Na3VTe4 (R3m)

Na3VTe4 was built from K3VTe4 (I-43m; itself a constructed crystal) by replacing K by Na.

Method
PBEsol: plane-wave DFT (our DFT code), gave the structure
HSE06: hybrid DFT (VASP), relaxed for itself
MACE-MPA-0+D3(BJ): machine-learned potential, relaxed for itself
r2SCAN: meta-GGA DFT (GPAW), relaxed for itself

Computing times, on virtual CPUs of a shared Intel Xeon server
Method | k-points | One run
PBEsol (our DFT code) | 5×5×5 | 66 s on 1 CPU
r2SCAN (GPAW) | 5×5×5 | not given
HSE06 (VASP) | 3×3×3 | not given
sX-LDA (VASP) | 3×3×3 | not given
MACE-MPA-0+D3(BJ) | n/a | under 1 s on 1 CPU
PBEsol+DMFT (w2dynamics) | 6×6×6 | not given
One run is the wall time to compute the 8-atom cell from scratch, at fixed geometry with those k-points, plus any analysis of its bands, orbitals and charges, which differs between methods. Semilocal runs correct the energies, forces and stresses of HSE06 (VASP) and sX-LDA (VASP) for a coarse k-mesh, and a single run's time leaves them out. DMFT's k-points and times are for primitive cells, which can have fewer atoms, and one run covers its bands and all the iterations of its loop.

The relaxed crystal lies within 0.1 Å of the higher symmetry I-43m. In a test of crystals so near a higher symmetry, about one in twenty had stopped over 1 meV per atom short of its minimum. Spin-orbit coupling is left out of the properties listed below, though the crystal holds Te. The HSE06 k-mesh is coarse, which can put its gap about 0.1 eV off.

Structure
data_Na3VTe4
_symmetry_space_group_name_H-M 'R3m'
_symmetry_Int_Tables_number 160
_cell_length_a 10.998
_cell_length_b 10.998
_cell_length_c 6.712
_cell_angle_alpha 90
_cell_angle_beta 90
_cell_angle_gamma 120
loop_
_atom_site_label
_atom_site_fract_x
_atom_site_fract_y
_atom_site_fract_z
Na1 0.167 0.334 0.3323
V1 0 0 0.0008
Te1 0 0 0.6273
Te2 0.2486 0.1243 0.125

V has 4 Te at 2.51 Å.

Properties
Property | PBEsol | HSE06 | MACE-MPA-0+D3(BJ) | r2SCAN
Band gap (eV) | 0.04 | 0.89 | n/a | 0.34
Formation energy (eV/atom) | −0.532 | −0.675 | −0.544 | −0.741
Volume per atom (Å³) | 29.30 | 30.88 | 28.81 | 30.88
Bulk modulus (GPa) | 21 | n/a | 21 | 19
Harmonic-mean electron mass (m_e) | n/a | 0.685 | n/a | 0.454
Harmonic-mean hole mass (m_e) | n/a | 0.41 | n/a | 0.36
Shear modulus (GPa) | 4 | n/a | 3 | 3

The PBEsol gap is so narrow that the bands may be crossed or inverted. Dynamical mean-field theory (PBEsol+DMFT in w2dynamics; U = 4.9 eV and J = 0.64 eV on V d; a static U of 2 eV on Te p) describes the paramagnet at 600 K. Such results depend on U and J, and some true Mott insulators stay metals. The paramagnet is a semimetal, or has a gap too narrow to survive at this temperature. It has no large unscreened d moment.

Stability
At 0 K, PBEsol finds no imaginary vibration at the zone centre, though MACE-MPA-0+D3(BJ) finds a vibration that is very soft or unstable.